Relaxed surfaces of Zr5B8TlBi (P3m1)

Miller indices refer to the conventional cell with roughly a = 3.2 Å, c = 45.0 Å. A slab's termination, or an adsorbate's site, needn't be the most stable one. Unless it was free, the lattice is the bulk crystal's, which may come from another functional.

A (0001) slab (16 B, 2 Bi, 2 Tl and 10 Zr atoms), relaxed in r2SCAN+rVV10 with the first 26 atoms held:
30
Lattice="3.2058 0 0 -1.6029 2.7763 0 0 0 56.0435" pbc="T T F"
B 1.603 0.925 11.787
B 0 1.851 11.779
Zr 0 0 13.548
B 1.603 0.925 15.308
B 0 1.851 15.307
Zr 0 0 17.069
B 1.603 0.925 18.834
B 0 1.851 18.833
Zr 0 0 20.596
B 1.603 0.925 22.362
B 0 1.851 22.356
Zr 0 0 24.048
Tl 0 1.851 26.582
Tl 0 1.851 29.462
Zr 0 0 31.996
B 1.603 0.925 33.681
B 0 1.851 33.688
Zr 0 0 35.448
B 1.603 0.925 37.21
B 0 1.851 37.211
Zr 0 0 38.975
B 1.603 0.925 40.736
B 0 1.851 40.736
Zr 0 0 42.496
B 1.603 0.925 44.265
B 0 1.851 44.257
Bi 1.603 0.925 7.508
Zr 0 0 10.083
Zr 0 0 45.961
Bi 0 1.851 48.535

A (10-10) slab (64 B, 8 Bi, 8 Tl and 40 Zr atoms), relaxed in r2SCAN+rVV10 with the first 60 atoms held:
120
Lattice="3.2058 0 0 0 44.935 0 0 0 27.0305" pbc="T T F"
B 1.603 5.659 11.202
B 1.603 9.188 11.202
B 1.603 12.714 11.202
B 1.603 16.243 11.202
Bi 1.603 24.413 11.202
B 1.603 28.7 11.202
B 1.603 32.221 11.202
B 1.603 35.747 11.202
B 1.603 39.275 11.202
Zr 0 3.974 12.127
Zr 0 7.426 12.127
Zr 0 10.953 12.127
Zr 0 14.474 12.127
Zr 0 17.939 12.127
Zr 0 26.996 12.127
Zr 0 30.461 12.127
Zr 0 33.982 12.127
Zr 0 37.509 12.127
Zr 0 40.961 12.127
Tl 1.603 1.44 13.053
B 1.603 5.666 13.053
B 1.603 9.189 13.053
B 1.603 12.714 13.053
B 1.603 16.235 13.053
Bi 1.603 20.522 13.053
B 1.603 28.692 13.053
B 1.603 32.221 13.053
B 1.603 35.746 13.053
B 1.603 39.269 13.053
Tl 1.603 43.495 13.053
B 0 5.659 13.978
B 0 9.188 13.978
B 0 12.714 13.978
B 0 16.243 13.978
Bi 0 24.413 13.978
B 0 28.7 13.978
B 0 32.221 13.978
B 0 35.747 13.978
B 0 39.275 13.978
Zr 1.603 3.974 14.903
Zr 1.603 7.426 14.903
Zr 1.603 10.953 14.903
Zr 1.603 14.474 14.903
Zr 1.603 17.939 14.903
Zr 1.603 26.996 14.903
Zr 1.603 30.461 14.903
Zr 1.603 33.982 14.903
Zr 1.603 37.509 14.903
Zr 1.603 40.961 14.903
Tl 0 1.44 15.829
B 0 5.666 15.829
B 0 9.189 15.829
B 0 12.714 15.829
B 0 16.235 15.829
Bi 0 20.522 15.829
B 0 28.692 15.829
B 0 32.221 15.829
B 0 35.746 15.829
B 0 39.269 15.829
Tl 0 43.495 15.829
B 1.603 5.623 7.884
B 1.603 9.246 7.875
B 1.603 16.191 7.89
Bi 0 24.9 7.874
B 1.603 32.224 7.891
B 1.603 39.2 7.869
B 0 5.597 8.392
B 0 9.268 8.388
B 0 16.2 8.394
B 0 32.221 8.393
B 0 39.212 8.38
Zr 1.603 40.915 9.34
Zr 1.603 3.926 9.411
Zr 1.603 7.433 9.363
Zr 1.603 10.994 9.424
Zr 1.603 14.45 9.424
Zr 1.603 17.936 9.36
Zr 1.603 27.025 9.383
Zr 1.603 30.453 9.417
Zr 1.603 33.982 9.408
Zr 1.603 37.477 9.414
Tl 0 1.368 9.909
Bi 0 20.508 9.888
Tl 0 43.465 9.929
B 0 5.641 10.293
B 0 9.214 10.287
B 0 12.718 10.332
B 0 16.235 10.281
B 0 28.689 10.323
B 0 32.226 10.286
B 0 35.738 10.331
B 0 39.26 10.29
B 1.603 5.679 16.712
B 1.603 9.156 16.72
B 1.603 12.699 16.744
B 1.603 16.244 16.708
B 1.603 28.703 16.75
B 1.603 32.229 16.702
B 1.603 35.747 16.747
B 1.603 39.28 16.711
Bi 1.603 24.431 17.142
Zr 0 7.407 17.574
Zr 0 10.938 17.63
Zr 0 14.475 17.613
Zr 0 17.907 17.649
Zr 0 30.49 17.609
Zr 0 33.982 17.618
Zr 0 37.523 17.621
Zr 0 40.954 17.634
Zr 0 4.057 17.687
Zr 0 27.004 17.673
B 1.603 12.706 18.635
B 1.603 28.74 18.638
B 1.603 35.749 18.633
Tl 1.603 1.543 18.818
Tl 1.603 43.47 18.805
B 0 12.704 19.14
B 0 28.75 19.142
B 0 35.743 19.138
Bi 1.603 20.038 19.151
